Relaxed structures: amorphous SiO2/HfO2 with an oxide layer of 75% Dy and 25% Bi

Each slab has the added oxide between SiO2 below and HfO2 above. Learned potentials melted, quenched and relaxed it. DFT then relaxed only its middle, for up to 12 steps.

A slab (Bi2Dy6Hf24O108Si24), relaxed in r2SCAN:
164
Lattice="10.5 0 0 0 10.5 0 0 0 29" pbc="T T F"
O 0.8 4.905 5.072
O 2.121 7.28 5.056
O 0.813 2.128 5.417
O 10.127 7.461 5.427
O 3.674 9.359 5.361
O 4.831 1.484 5.465
O 3.021 3.514 5.532
Si 0.868 6.426 5.639
O 6.137 9.443 5.696
Si 1.425 3.586 5.82
O 0.05 10.174 5.83
Si 4.831 10.38 5.939
Si 3.241 7.932 6.027
Si 4.372 2.923 6.221
O 5.405 4.219 6.205
O 4.287 6.705 6.212
O 6.742 6.724 6.448
Si 9.913 8.779 6.38
Si 0.687 0.964 6.567
O 8.355 8.876 6.61
Si 6.857 8.357 6.692
Si 5.452 5.758 6.819
O 2.126 0.716 7.309
O 1.055 6.288 7.258
O 1.073 3.748 7.395
O 2.691 8.242 7.545
O 4.603 10.493 7.532
O 10.264 1.556 7.79
O 4.023 2.496 7.764
O 0.096 8.623 7.842
Si 1.317 7.613 8.148
Si 3.498 0.993 8.162
O 6.269 8.581 8.178
O 5.309 5.519 8.425
Si 0.381 2.865 8.55
O 6.567 3.15 9.089
O 7.412 0.654 9.188
O 9.266 3.061 9.185
Si 6.295 9.88 9.374
O 2.883 1.327 9.611
Si 7.86 2.253 9.567
Si 5.556 4.339 9.583
O 1.557 6.974 9.589
O 1.339 3.179 9.847
O 4.863 10.433 9.817
O 4.069 3.801 10.093
Si 2.83 2.775 10.454
O 1.483 9.264 10.729
O 6.315 5.103 10.798
O 6.632 9.105 10.856
Si 1.915 7.743 10.972
O 7.91 2.355 11.222
O 3.517 7.784 11.324
Dy 3.184 10.39 11.271
Dy 5.515 7.032 11.548
O 2.927 2.184 11.933
O 1.118 6.917 12.117
Si 6.354 9.718 12.437
O 9.906 1.058 12.475
Si 8.362 1.576 12.592
O 9.087 6.299 12.683
O 4.913 10.425 12.72
O 7.505 0.241 12.827
Dy 7.656 4.713 12.79
O 10.011 8.905 12.751
Si 10.304 7.3 13.002
O 6.41 8.305 13.188
Si 0.181 10.31 13.215
O 5.901 5.795 13.27
O 1.791 10.479 13.266
O 7.977 2.672 13.717
Dy 3.627 0.793 14.326
Bi 1.449 4.237 14.385
O 0.297 7.222 14.547
O 0.006 2.747 14.762
O 10.169 10.438 14.824
O 2.986 2.915 15.054
Bi 6.386 6.929 15.077
O 5.331 2.17 15.28
O 7.647 5.085 15.276
O 4.004 9.461 15.464
Si 10.373 1.417 15.66
Dy 7.29 2.962 15.923
O 8.324 7.709 15.892
Hf 10.171 8.35 16.044
Si 4.258 3.159 16.067
O 4.769 4.679 16.209
O 1.51 5.15 16.164
O 1.268 1.174 16.415
O 8.966 1.483 16.499
O 1.612 8.946 16.599
Si 3.216 8.766 16.66
O 3.602 7.37 17.407
O 4.087 2.401 17.515
Dy 8.374 5.918 17.506
O 10.367 7.025 17.586
O 6.427 7.008 17.763
O 6.731 1.744 17.876
O 6.755 4.364 17.879
O 9.928 9.557 17.856
O 10.03 4.352 17.974
O 3.418 9.798 17.988
Hf 1.237 5.461 18.078
Hf 4.999 5.608 18.127
Hf 1.367 0.228 18.184
O 6.66 9.791 18.179
O 3.127 4.798 18.32
Hf 8.422 0.51 18.413
Hf 5.043 0.61 18.485
O 10.367 1.396 18.777
O 2.489 1.432 19.235
O 8.435 7.158 19.425
Hf 6.73 3.147 19.534
Hf 3.304 3.153 19.53
O 1.528 7.024 19.493
Hf 6.66 8.223 19.469
Hf 10.155 8.204 19.486
Hf 9.979 3.165 19.608
Hf 3.23 8.209 19.575
O 4.858 7.072 19.729
O 5.062 1.903 19.93
O 8.287 1.874 19.862
O 1.345 4.107 19.918
O 5.056 4.436 19.913
O 1.383 9.513 19.916
O 4.89 9.637 20.018
O 8.506 9.621 20.01
O 8.378 4.383 20.054
O 3.183 3.2 21.649
O 6.68 3.202 21.651
O 10.182 3.196 21.653
O 3.182 8.448 21.665
O 6.681 8.449 21.665
O 10.181 8.445 21.663
O 3.182 5.726 21.85
O 3.183 0.474 21.852
O 6.685 0.474 21.854
O 10.183 0.469 21.857
O 6.687 5.726 21.855
O 10.184 5.724 21.85
Hf 1.433 4.612 22.135
Hf 4.933 4.614 22.135
Hf 8.435 4.612 22.138
Hf 1.434 9.86 22.148
Hf 4.933 9.861 22.148
Hf 8.432 9.86 22.15
Hf 6.683 1.95 23.235
Hf 10.184 1.946 23.237
Hf 3.184 1.95 23.234
Hf 3.183 7.193 23.244
Hf 6.685 7.195 23.246
Hf 10.185 7.192 23.244
O 1.436 3.24 23.605
O 4.929 3.242 23.606
O 8.429 3.239 23.608
O 1.433 8.487 23.62
O 4.932 8.488 23.62
O 8.428 8.486 23.622
O 1.434 0.802 23.667
O 4.934 0.803 23.665
O 8.434 0.801 23.67
O 1.433 6.046 23.666
O 4.933 6.047 23.664
O 8.439 6.046 23.668

A slab (Bi2Dy6Hf24O108Si24), relaxed in r2SCAN:
164
Lattice="10.5 0 0 0 10.5 0 0 0 29" pbc="T T F"
O 8.537 1.519 5.051
O 7.627 9.33 5.088
O 7.318 6.586 5.153
O 8.149 4.062 5.326
O 9.685 7.836 5.284
O 0.241 3.421 5.394
O 1.026 5.926 5.558
Si 9.214 2.897 5.71
O 5.529 4.662 5.698
Si 8.112 7.9 5.718
Si 7.677 0.293 5.782
O 2.837 4.144 5.946
Si 7.079 5.138 5.888
Si 0.442 7.311 6.136
O 6.146 0.677 6.216
Si 1.261 4.443 6.195
O 1.574 8.473 6.402
Si 4.309 4.074 6.624
O 4.557 2.524 6.936
O 8.451 0.153 7.2
O 9.367 2.627 7.308
O 7.882 7.853 7.339
Si 5.653 1.527 7.535
O 7.405 5.312 7.48
O 10.353 6.924 7.587
O 3.285 7.091 7.7
O 0.984 4.418 7.815
Si 2.449 8.462 7.786
Si 8.473 1.536 8.068
O 7.002 2.208 8.138
O 4.376 4.827 8.059
O 3.362 9.729 8.133
Si 7.291 6.694 8.328
O 5.745 7.101 8.476
Si 4.351 6.326 8.634
O 5.209 0.688 8.855
O 1.467 8.406 9.049
Si 0.214 7.397 9.201
O 9.123 1.048 9.419
Si 0.84 4.465 9.438
Si 4.026 10.295 9.477
O 8.095 6.588 9.699
O 0.657 6.029 9.89
O 9.914 3.843 10.026
O 2.96 0.765 10.199
O 2.101 3.873 10.184
O 3.915 6.391 10.201
O 10.005 8.269 10.428
O 4.571 9.039 10.407
Si 9.333 0.998 10.99
Si 4.662 7.568 11.137
O 0.434 1.051 11.23
Si 7.639 6.434 11.261
O 6.102 6.86 11.311
Si 2.033 1.064 11.501
Si 9.157 3.765 11.457
O 8.535 2.273 11.612
O 7.986 4.9 11.647
O 8.654 10.157 11.588
Si 9.369 8.72 11.875
Dy 3.193 4.436 11.973
O 8.36 7.495 12.223
O 2.521 2.322 12.396
O 3.943 7.483 12.534
O 2.411 10.35 12.515
O 10.165 3.835 12.719
O 1.665 5.587 12.919
Bi 2.081 8.315 13.164
O 10.204 8.967 13.241
O 4.415 3.832 13.699
Si 0.453 4.86 13.691
Dy 2.922 1.179 14.37
O 9.911 5.892 14.377
O 3.204 9.454 14.692
O 5.928 5.827 14.888
O 1.08 4.053 14.987
Si 5.139 4.427 15.019
O 1.013 0.724 15.148
O 6.496 3.471 15.414
Dy 10.072 9.449 15.513
Dy 7.932 5.758 15.633
O 1.344 8.033 15.66
Dy 10.443 2.382 16.012
Si 2.787 8.738 16.081
O 4.224 1 16.164
Bi 6.314 1.619 16.305
O 4.121 4.231 16.284
Dy 0.661 5.97 16.308
O 9.033 0.707 16.363
O 9.178 7.505 16.392
O 3.824 7.587 16.424
O 9.315 4.262 16.508
O 2.523 9.587 17.468
O 2.389 5.779 17.974
O 7.744 5.846 18.039
O 5.222 2.335 18.079
O 2.592 2.419 18.09
O 10.308 9.385 18.091
Hf 3.767 0.67 18.248
O 7.813 2.393 18.159
O 10.376 2.371 18.2
Hf 3.765 4.158 18.245
O 7.765 9.398 18.178
O 5.007 5.889 18.287
O 10.292 5.924 18.326
O 4.94 9.372 18.294
Hf 3.872 7.538 18.409
Hf 8.948 0.587 18.476
Hf 8.975 4.141 18.535
Hf 8.931 7.673 18.453
O 2.269 0.518 19.706
Hf 1.253 2.384 19.702
Hf 1.212 5.861 19.745
Hf 6.393 5.864 19.719
O 2.258 7.723 19.67
Hf 1.056 9.388 19.689
Hf 6.36 9.387 19.713
Hf 6.4 2.393 19.759
O 2.303 4.147 19.907
O 7.491 7.601 19.91
O 7.503 0.639 19.955
O 7.535 4.154 19.99
O 10.242 0.603 20.138
O 4.951 0.724 20.091
O 4.986 4.056 20.078
O 10.285 4.11 20.151
O 5.009 7.621 20.185
O 10.225 7.706 20.157
O 0.885 2.377 21.829
O 6.132 2.382 21.809
O 0.883 5.882 21.832
O 6.13 5.886 21.811
O 0.884 9.384 21.831
O 6.13 9.393 21.807
O 3.603 2.385 22.013
O 8.857 2.379 22.017
O 3.601 5.886 22.009
O 8.858 5.883 22.02
O 3.601 9.385 22.011
O 8.857 9.382 22.015
Hf 4.72 0.635 22.292
Hf 9.975 0.631 22.312
Hf 4.719 4.136 22.292
Hf 9.972 4.131 22.314
Hf 4.718 7.637 22.29
Hf 9.973 7.633 22.314
Hf 2.139 2.382 23.411
Hf 7.38 2.38 23.398
Hf 2.139 5.883 23.412
Hf 7.38 5.884 23.398
Hf 2.139 9.383 23.412
Hf 7.38 9.384 23.396
O 0.844 0.635 23.789
O 3.288 0.632 23.829
O 6.088 0.64 23.768
O 8.53 0.63 23.83
O 0.842 4.133 23.788
O 3.287 4.135 23.827
O 6.087 4.137 23.765
O 8.526 4.13 23.829
O 0.843 7.635 23.789
O 3.288 7.633 23.828
O 6.088 7.643 23.761
O 8.528 7.634 23.831

A slab (Bi2Dy6Hf24O108Si24), relaxed in r2SCAN:
164
Lattice="10.5 0 0 0 10.5 0 0 0 29" pbc="T T F"
O 0.289 7.352 5.237
O 8.168 8.371 5.236
O 7.539 0.433 5.395
O 8.546 5.795 5.445
O 2.95 8.216 5.442
O 5.524 9.154 5.367
O 7.878 3.098 5.771
Si 9.219 7.242 5.77
Si 7.068 9.426 5.837
O 3.415 0.221 6.098
O 10.325 4.081 6.142
Si 4.06 9.236 6.096
O 9.895 1.526 6.164
Si 1.636 7.568 6.163
Si 8.265 1.59 6.272
O 1.94 2.366 6.29
Si 8.732 4.411 6.263
Si 0.412 2.685 6.707
O 2.099 6.208 6.936
Si 2.875 1.327 7.141
O 9.375 7.399 7.387
O 1.203 8.597 7.353
O 7.112 9.356 7.469
O 4.313 8.902 7.648
O 4.19 2.051 7.787
O 8.316 4.594 7.807
O 7.849 1.303 7.851
O 9.588 9.929 8.101
Si 10.303 8.498 8.151
O 1.874 0.763 8.331
O 0.317 2.795 8.336
O 5.764 4.244 8.336
O 3.12 4.274 8.361
Si 2.657 5.803 8.411
Si 8.041 10.284 8.437
Si 4.426 3.384 8.69
O 3.954 6.67 8.867
Si 7.169 4.731 8.961
Si 4.07 9.147 9.235
Si 0.984 1.724 9.381
O 1.54 6.129 9.502
O 6.67 6.197 9.518
O 4.191 0.189 9.706
O 0.052 8.159 9.724
O 2.601 8.697 9.723
Si 5.184 6.746 10.004
O 8.065 10.096 10.042
O 5.253 8.397 10.094
O 0.069 0.655 10.187
O 4.338 2.876 10.217
O 7.621 3.768 10.176
Si 1.512 7.596 10.206
O 6.33 1.385 10.491
O 1.617 2.626 10.598
Si 4.733 1.36 10.657
Si 9.221 0.307 10.988
Si 7.281 2.528 11.16
O 4.681 6.239 11.431
O 8.627 1.708 11.521
O 1.731 7.429 11.762
O 4.216 1.148 12.17
Si 1.474 3.056 12.184
O 9.415 9.826 12.254
O 6.562 2.974 12.491
O 10.459 3.419 12.639
O 2.407 4.259 12.732
Dy 3.889 7.657 12.937
O 2.645 9.623 12.943
O 1.8 1.679 13.046
Si 3.031 0.657 13.158
O 6.741 7.173 13.165
Dy 0.564 8.545 13.206
Dy 7.568 9.157 13.374
Dy 5.701 4.247 13.847
O 8.025 4.878 13.794
O 9.204 7.372 13.771
O 5.49 9.552 13.902
Si 7.893 6.476 14.061
Hf 9.491 3.588 14.326
O 1.902 7.066 14.263
O 4.425 6.029 14.395
Hf 2.508 5.143 14.578
O 3.652 0.731 14.724
O 8.941 1.812 15.026
O 3.834 3.575 15.026
O 0.727 4.282 15.2
O 0.598 9.669 15.156
Si 4.587 9.89 15.193
O 8.299 9.274 15.433
O 3.85 8.503 15.54
O 6.324 3.056 15.616
O 7.337 6.588 15.625
Hf 9.673 0.175 16.116
Hf 4.492 2.189 16.269
O 8.957 4.149 16.375
Dy 1.572 8.049 16.369
O 5.199 0.194 16.467
Dy 4.799 6.696 16.475
O 2.627 5.969 16.594
O 10.117 6.773 16.816
Hf 7.825 2.563 16.914
Hf 8.348 7.859 16.884
O 7.758 0.564 17.155
Bi 0.315 4.823 17.236
O 10.012 1.698 17.483
O 6.322 8.076 17.539
O 3.089 2.302 17.611
O 9.862 9.281 17.631
O 2.622 9.234 17.79
O 5.88 2.354 18.016
O 5.663 5.433 18.274
Bi 6.285 0.027 18.512
O 8.126 3.005 18.985
O 8.233 7.835 19.071
Hf 9.835 1.872 19.45
Hf 6.333 7.044 19.376
Hf 6.205 3.86 19.466
Hf 2.89 2.266 19.556
O 0.987 2.972 19.634
O 4.472 7.799 19.588
Hf 2.836 8.932 19.615
Hf 9.813 8.992 19.637
O 0.995 8.035 19.715
O 8.23 0.184 19.913
O 3.844 0.35 19.922
O 0.581 0.224 19.974
O 4.289 3.589 20.016
O 7.438 5.426 20.051
O 2.558 1.693 21.614
O 6.054 1.69 21.613
O 9.558 1.688 21.612
O 2.55 6.941 21.608
O 6.057 6.939 21.61
O 9.56 6.939 21.61
O 2.556 4.415 21.803
O 6.058 4.413 21.804
O 9.557 4.41 21.799
O 2.558 9.667 21.805
O 6.057 9.663 21.802
O 9.557 9.663 21.801
Hf 0.808 0.283 22.095
Hf 4.308 0.284 22.096
Hf 7.808 0.281 22.095
Hf 0.806 5.533 22.092
Hf 4.307 5.531 22.092
Hf 7.809 5.53 22.093
Hf 2.556 2.948 23.197
Hf 6.057 2.946 23.195
Hf 9.557 2.946 23.195
Hf 2.555 8.195 23.193
Hf 6.056 8.196 23.192
Hf 9.557 8.195 23.193
O 0.807 1.655 23.568
O 4.308 1.656 23.569
O 7.806 1.654 23.564
O 0.805 4.097 23.622
O 4.306 4.098 23.622
O 7.808 4.096 23.622
O 0.806 6.904 23.566
O 4.303 6.906 23.559
O 7.809 6.904 23.562
O 0.806 9.346 23.622
O 4.307 9.346 23.622
O 7.806 9.345 23.621

A slab (Bi2Dy6Hf24O108Si24), relaxed in r2SCAN:
164
Lattice="10.5 0 0 0 10.5 0 0 0 29" pbc="T T F"
O 8.62 4.161 5.101
O 5.714 4.137 5.293
O 0.747 5.16 5.259
O 2.702 7.331 5.387
O 5.277 7.773 5.573
O 3.892 2.138 5.721
O 7.341 6.293 5.71
Si 7.195 4.681 5.771
Si 10.064 4.243 5.921
O 3.81 9.864 5.898
O 3.202 4.806 6.009
Si 2.022 5.938 5.976
Si 4.367 3.67 6.144
Si 3.845 8.242 6.141
O 0.061 2.708 6.27
Si 6.628 7.547 6.427
O 7.486 8.92 6.359
O 9.301 0.423 6.539
Si 3.911 0.792 6.679
Si 8.727 9.537 7.19
O 7.202 4.192 7.309
O 9.757 8.275 7.273
Si 9.943 1.676 7.394
O 9.688 4.899 7.372
O 1.394 6.51 7.359
O 2.667 0.768 7.69
O 5.21 1.019 7.675
O 4.679 3.568 7.733
O 3.847 7.892 7.745
O 6.277 7.185 7.994
Si 0.535 7.675 8.079
Si 8.517 4.153 8.229
O 8.979 2.593 8.346
O 1.433 8.998 8.323
O 0.371 0.977 8.525
O 8.257 10.079 8.641
Si 1.675 0.043 8.727
Si 5.148 2.332 8.662
Si 4.896 7.31 8.852
O 6.636 2.349 9.407
O 10.428 6.997 9.406
O 8.415 5.155 9.543
O 4.314 6.055 9.573
O 5.585 8.639 9.674
Si 7.161 9.201 9.72
O 4.096 2.199 9.869
Si 9.032 6.575 10.091
O 8.031 7.861 10.111
O 1.973 0.013 10.347
Si 7.232 1.549 10.679
O 6.989 10.447 10.756
O 8.774 1.85 11.045
Si 4.12 5.598 11.128
O 2.833 4.711 11.295
O 5.496 4.707 11.423
Dy 2.798 2.615 11.538
O 9.492 6.351 11.653
O 1.123 8.305 11.83
Si 1.473 9.916 11.803
O 4.217 7.029 11.922
O 6.382 2.105 12.009
O 0.682 2.532 11.989
O 10.48 0.027 12.168
Si 9.917 1.621 12.2
Si 5.705 3.596 12.567
Si 0.121 7.228 12.552
O 2.559 10.475 12.873
O 4.33 2.999 13.185
O 0.958 6.055 13.277
Si 4.811 7.125 13.439
O 6.431 7.28 13.495
O 6.87 3.979 13.593
O 9.588 7.867 13.604
O 9.154 1.589 13.654
Dy 8.031 5.876 13.732
O 7.63 10.019 13.927
Hf 6.96 1.337 13.976
O 4.425 5.685 14.039
O 4.367 8.423 14.305
Dy 9.815 9.823 14.485
Si 0.619 5.283 14.671
O 9.607 4.694 14.839
Hf 3.321 10.134 14.822
O 1.685 4.115 14.883
O 5.348 0.508 14.968
O 1.494 9.112 15.094
Bi 3.72 4.222 15.307
Dy 6.695 8.722 15.362
O 7.322 2.212 15.677
O 0.505 6.456 15.824
O 7.917 6.781 15.757
O 2.693 1.226 15.889
O 8.759 9.473 16.307
Bi 9.388 2.638 16.375
O 3.203 6.201 16.447
Hf 1.815 7.858 16.672
O 3.537 9.211 16.812
Hf 9.261 6.27 17.079
Dy 6.041 1.276 17.193
O 6.211 9.633 17.407
O 8.655 4.335 17.581
Hf 2.214 0.881 17.77
O 0.641 2.255 17.84
O 1.101 9.763 17.781
O 4.362 3.837 17.893
O 0.134 7.503 18.038
O 8.319 1.613 18.105
O 1.472 5.016 18.156
O 4.243 0.821 18.377
Hf 3.409 5.651 18.363
Dy 8.343 9.711 18.39
O 8.098 7.253 18.538
O 2.67 7.57 18.644
Hf 4.45 9.051 18.686
O 5.127 7.021 18.802
O 6.237 2.215 19.339
Hf 7.911 3.354 19.37
Hf 1.088 3.535 19.354
O 2.418 1.973 19.53
Hf 4.297 2.682 19.535
Hf 1.036 8.658 19.493
O 6.626 4.872 19.923
Hf 6.786 7.066 19.896
O 6.318 9.129 19.898
O 2.813 9.678 19.922
O 9.743 4.099 19.994
O 2.997 4.408 20.033
O 9.851 9.612 19.993
O 1.056 3.079 21.6
O 4.554 3.085 21.598
O 8.062 3.079 21.6
O 1.059 8.328 21.608
O 4.558 8.333 21.605
O 8.067 8.328 21.609
O 1.054 0.356 21.803
O 4.556 0.358 21.797
O 8.059 0.355 21.802
O 1.057 5.607 21.801
O 4.559 5.611 21.793
O 8.059 5.608 21.797
Hf 2.808 4.497 22.081
Hf 6.307 4.498 22.081
Hf 9.808 4.494 22.086
Hf 2.805 9.745 22.09
Hf 6.306 9.746 22.09
Hf 9.808 9.743 22.094
Hf 1.055 1.834 23.188
Hf 4.555 1.834 23.182
Hf 8.057 1.832 23.186
Hf 1.058 7.08 23.192
Hf 4.56 7.081 23.188
Hf 8.061 7.079 23.191
O 2.806 0.688 23.612
O 6.304 0.688 23.61
O 9.805 0.686 23.616
O 2.805 3.129 23.556
O 6.304 3.128 23.552
O 9.806 3.128 23.561
O 2.812 5.934 23.609
O 6.308 5.935 23.608
O 9.807 5.933 23.613
O 2.807 8.377 23.564
O 6.309 8.377 23.561
O 9.811 8.375 23.57

A slab (Bi2Dy6Hf24O108Si24), relaxed in r2SCAN:
164
Lattice="10.5 0 0 0 10.5 0 0 0 29" pbc="T T F"
O 6.755 5.609 5.224
O 3.919 6.022 5.214
O 9.316 6.219 5.231
O 10.026 8.776 5.23
O 8.464 3.611 5.398
O 1.366 6.71 5.396
O 8.96 0.891 5.613
Si 8.218 5.173 5.797
Si 10.4 7.28 5.798
O 2.693 2.35 5.911
Si 5.292 5.45 5.897
O 5.055 3.831 5.965
O 0.951 0.298 6.078
Si 9.948 10.167 6.08
Si 2.692 6.386 6.248
Si 8.991 2.382 6.317
O 4.995 1.237 6.605
Si 4.161 2.634 6.582
O 0.071 2.704 6.589
Si 1.38 1.749 6.676
O 3.12 7.67 7.142
O 5.299 9.043 7.216
O 2.547 5.173 7.341
O 5.401 6.365 7.264
O 8.339 5.241 7.416
O 10.437 7.407 7.429
O 9.418 9.768 7.579
Si 5.199 0.071 7.731
O 8.08 2.36 7.671
Si 4.609 7.704 7.799
O 3.86 3.095 8.104
O 1.715 1.569 8.239
O 6.625 0.3 8.439
Si 9.597 8.398 8.428
O 3.906 0.121 8.709
Si 3.162 4.442 8.669
O 8.208 7.57 8.698
Si 7.596 1.5 8.949
Si 8.342 5.941 8.857
Si 2.541 0.683 9.38
O 4.48 7.665 9.436
O 9.817 5.57 9.453
O 1.788 4.448 9.561
O 4.29 5.122 9.607
O 1.504 7.127 9.782
O 8.88 1.041 9.861
O 6.654 2.458 9.859
O 7.281 5.364 9.884
O 10.084 8.758 9.89
Si 0.806 5.668 9.995
O 1.872 9.832 9.999
Si 4.396 6.453 10.524
O 2.779 1.677 10.646
Si 1.047 8.548 10.556
Si 9.445 1.507 11.336
O 0.358 2.303 11.311
Si 6.719 2.613 11.468
Si 7.003 5.582 11.463
O 5.725 6.623 11.474
O 0.7 5.489 11.636
O 3.227 6.316 11.664
Si 1.888 2.25 11.887
O 8.325 2.561 11.852
O 6.336 4.17 11.966
O 0.871 8.289 12.116
O 9.664 0.213 12.308
O 5.652 1.8 12.274
O 2.537 3.738 12.281
Si 2.166 5.317 12.408
O 8.202 6.034 12.382
O 1.941 1.382 13.239
Dy 9.986 6.96 13.176
O 8.471 8.658 13.69
Si 8.876 10.247 13.658
O 7.684 0.774 13.826
Dy 5.225 3.209 13.841
O 1.748 5.802 13.871
O 4.565 5.22 13.984
Bi 5.061 7.183 14.175
O 3.48 2.927 15.133
Bi 2.607 1.079 15.232
O 9.567 10.267 15.192
O 6.819 6.764 15.299
O 9.353 6.577 15.367
O 6.642 3.422 15.536
Dy 2.906 4.991 15.605
Dy 8.024 1.591 15.707
O 9.385 3.454 15.688
Hf 8.018 8.461 15.755
Hf 8.118 4.982 15.886
O 4.131 6.801 16.037
O 6.746 10.036 15.99
O 1.258 1.692 16.705
O 1.379 4.866 17.214
O 1.517 8.477 17.408
O 9.221 8.516 17.411
O 4.247 1.409 17.489
O 6.685 5.08 17.5
O 6.773 8.17 17.527
O 9.33 1.536 17.581
O 6.742 1.57 17.603
Hf 0.08 3.246 17.64
O 4.11 4.763 17.58
O 9.211 4.987 17.628
Dy 0.188 10.238 17.557
Dy 0.208 6.754 17.653
O 4.289 8.658 17.734
Hf 5.3 6.755 17.779
Hf 5.642 10.202 17.77
Hf 5.565 3.23 17.886
O 1.725 3.1 19.036
Hf 2.766 8.519 19.024
Hf 3.008 1.437 19.143
Hf 2.765 4.915 19.119
O 1.783 10.376 19.094
Hf 8.138 1.461 19.19
Hf 7.987 5.079 19.248
O 1.769 6.646 19.244
Hf 8.082 8.392 19.181
O 6.984 10.167 19.245
O 6.952 3.288 19.355
O 9.542 3.213 19.52
O 4.235 6.645 19.487
O 6.885 6.717 19.49
O 4.308 3.183 19.561
O 9.461 6.767 19.556
O 9.485 10.221 19.552
O 4.324 10.338 19.61
O 3.127 1.471 21.236
O 8.378 1.476 21.234
O 3.131 4.972 21.237
O 8.381 4.978 21.235
O 3.133 8.477 21.239
O 8.384 8.47 21.237
O 0.402 1.471 21.43
O 5.652 1.472 21.433
O 0.406 4.972 21.432
O 5.656 4.973 21.431
O 0.411 8.471 21.43
O 5.658 8.47 21.432
Hf 4.538 3.223 21.72
Hf 9.788 3.222 21.717
Hf 4.542 6.721 21.721
Hf 9.79 6.723 21.721
Hf 4.539 10.22 21.721
Hf 9.791 10.22 21.717
Hf 1.873 1.47 22.819
Hf 7.123 1.472 22.818
Hf 1.874 4.969 22.82
Hf 7.125 4.972 22.82
Hf 1.877 8.47 22.822
Hf 7.127 8.471 22.821
O 0.725 3.219 23.246
O 3.165 3.221 23.189
O 5.975 3.224 23.247
O 8.415 3.224 23.186
O 3.168 6.719 23.19
O 5.978 6.721 23.249
O 8.419 6.722 23.192
O 0.726 10.22 23.246
O 3.168 10.223 23.194
O 5.977 10.22 23.247
O 8.417 10.224 23.185
O 0.727 6.722 23.25

A slab (Bi2Dy6Hf24O108Si24), relaxed in r2SCAN:
164
Lattice="10.5 0 0 0 10.5 0 0 0 29" pbc="T T F"
O 10.116 6.56 5.137
O 10.09 9.16 5.068
O 9.346 1.275 5.152
O 9.196 4.045 5.284
O 2.081 8.043 5.377
Si 0.441 7.893 5.649
O 7.469 5.895 5.818
Si 9.2 10.285 5.844
Si 9.087 5.543 5.929
O 7.614 9.796 5.94
O 4.703 9.292 5.968
O 5.853 1.203 6.134
Si 9.341 2.633 6.073
O 4.55 5.86 6.125
Si 3.198 8.731 6.449
Si 6.062 10.117 6.479
O 5.995 3.833 6.595
Si 6.083 5.442 6.591
O 0.166 2.857 6.975
O 2.293 9.936 7.044
Si 6.465 2.39 7.077
O 8.076 2.392 7.053
O 10.027 10.475 7.249
Si 3.392 6.002 7.326
O 0.282 7.858 7.291
O 1.754 5.787 7.392
O 9.614 5.577 7.505
O 3.493 7.612 7.602
Si 1.002 10.329 7.943
O 6.267 6.156 8.034
Si 0.398 6.431 8.101
O 6.15 9.936 8.096
O 3.85 4.76 8.295
O 1.461 1.271 8.525
Si 0.568 2.601 8.517
O 6.029 2.026 8.595
O 1.566 3.722 9.128
O 9.648 2.464 9.236
Si 6.292 0.567 9.274
Si 3.171 3.756 9.352
O 0.693 9.534 9.359
Si 6.23 5.985 9.677
O 0.517 6.496 9.676
O 7.835 0.534 9.877
O 7.11 4.686 10.038
O 4.006 2.82 10.187
O 5.205 0.198 10.382
Si 8.963 1.602 10.399
O 4.764 6.012 10.493
O 6.67 7.333 10.597
O 9.569 4.64 10.819
Si 0.914 10.133 10.864
O 2.502 10.448 10.912
O 10.284 0.893 11.098
Si 0.189 5.746 11.099
Si 8.069 4.235 11.299
Si 4.039 10.125 11.329
O 8.205 2.595 11.412
O 4.279 8.524 11.4
Si 5.254 7.226 11.544
O 1.572 5.008 11.62
Bi 8.724 8.921 12.002
O 10.109 6.805 12.121
O 0.423 9.268 12.124
O 2.631 2.566 12.343
O 7.563 4.818 12.668
O 4.196 0.325 12.775
Si 1.883 3.926 12.798
O 5.473 6.943 13.107
O 8.399 0.003 13.374
Si 3.273 1.503 13.408
O 0.556 3.452 13.56
O 8.473 7.811 13.802
Dy 10.16 1.323 13.878
O 2.854 4.693 13.919
O 2.019 0.851 14.199
O 4.312 2.387 14.304
Bi 0.057 7.145 14.306
Dy 7.42 5.877 14.465
O 9.547 5.422 14.902
Si 3.897 3.818 14.957
O 5.157 4.801 15.142
Dy 4.456 6.927 15.154
O 10.223 10.191 15.248
Dy 8.2 9.367 15.493
Dy 0.64 4.146 15.729
O 9.86 2.421 15.813
O 6.394 7.61 15.798
O 2.638 7.866 15.835
Dy 1.679 9.912 15.89
O 2.804 3.437 16.104
O 9.606 7.831 16.067
O 1.425 0.875 17.466
O 7.83 0.966 17.515
O 0.922 6.137 17.527
O 4.439 6.304 17.461
O 4.519 1.056 17.66
O 7.887 3.512 17.722
O 7.987 6.294 17.735
O 7.935 8.842 17.712
Hf 9.522 2.26 17.832
O 0.848 3.407 17.818
O 4.639 3.53 17.847
O 1.018 8.782 17.803
O 4.459 8.783 17.762
Hf 2.856 2.303 18.007
Hf 9.723 7.449 18.039
Hf 2.724 7.49 17.962
Hf 6.242 7.502 17.955
Hf 6.22 2.224 18.159
O 9.795 0.762 19.187
Hf 0.938 4.868 19.243
Hf 7.972 4.897 19.25
Hf 4.474 4.953 19.224
Hf 7.993 10.147 19.235
Hf 4.488 10.153 19.245
Hf 1.077 10.205 19.257
O 2.707 6.03 19.391
O 6.165 6.046 19.416
O 9.758 6.006 19.517
O 2.787 0.837 19.553
O 6.255 0.799 19.562
O 2.726 3.529 19.65
O 6.285 3.514 19.747
O 9.636 3.482 19.653
O 2.743 8.768 19.676
O 6.262 8.766 19.659
O 9.691 8.773 19.678
O 0.971 4.664 21.357
O 4.487 4.661 21.359
O 7.976 4.667 21.36
O 0.976 9.916 21.36
O 4.488 9.911 21.364
O 7.988 9.916 21.362
O 4.48 2.135 21.549
O 0.982 7.391 21.547
O 0.977 2.14 21.551
O 7.977 2.14 21.553
O 4.485 7.388 21.552
O 7.983 7.389 21.557
Hf 2.728 3.254 21.838
Hf 6.228 3.258 21.843
Hf 9.726 3.259 21.841
Hf 2.733 8.507 21.843
Hf 6.236 8.507 21.846
Hf 9.733 8.511 21.844
Hf 0.977 0.674 22.942
Hf 4.481 0.673 22.943
Hf 7.98 0.673 22.943
Hf 0.979 5.924 22.937
Hf 4.482 5.921 22.941
Hf 7.981 5.921 22.945
O 2.729 4.631 23.303
O 6.23 4.631 23.316
O 9.726 4.633 23.313
O 2.73 9.882 23.311
O 6.236 9.883 23.315
O 9.733 9.883 23.317
O 2.729 1.823 23.368
O 6.226 1.824 23.372
O 9.727 1.825 23.37
O 2.73 7.071 23.369
O 6.23 7.073 23.374
O 9.735 7.074 23.37
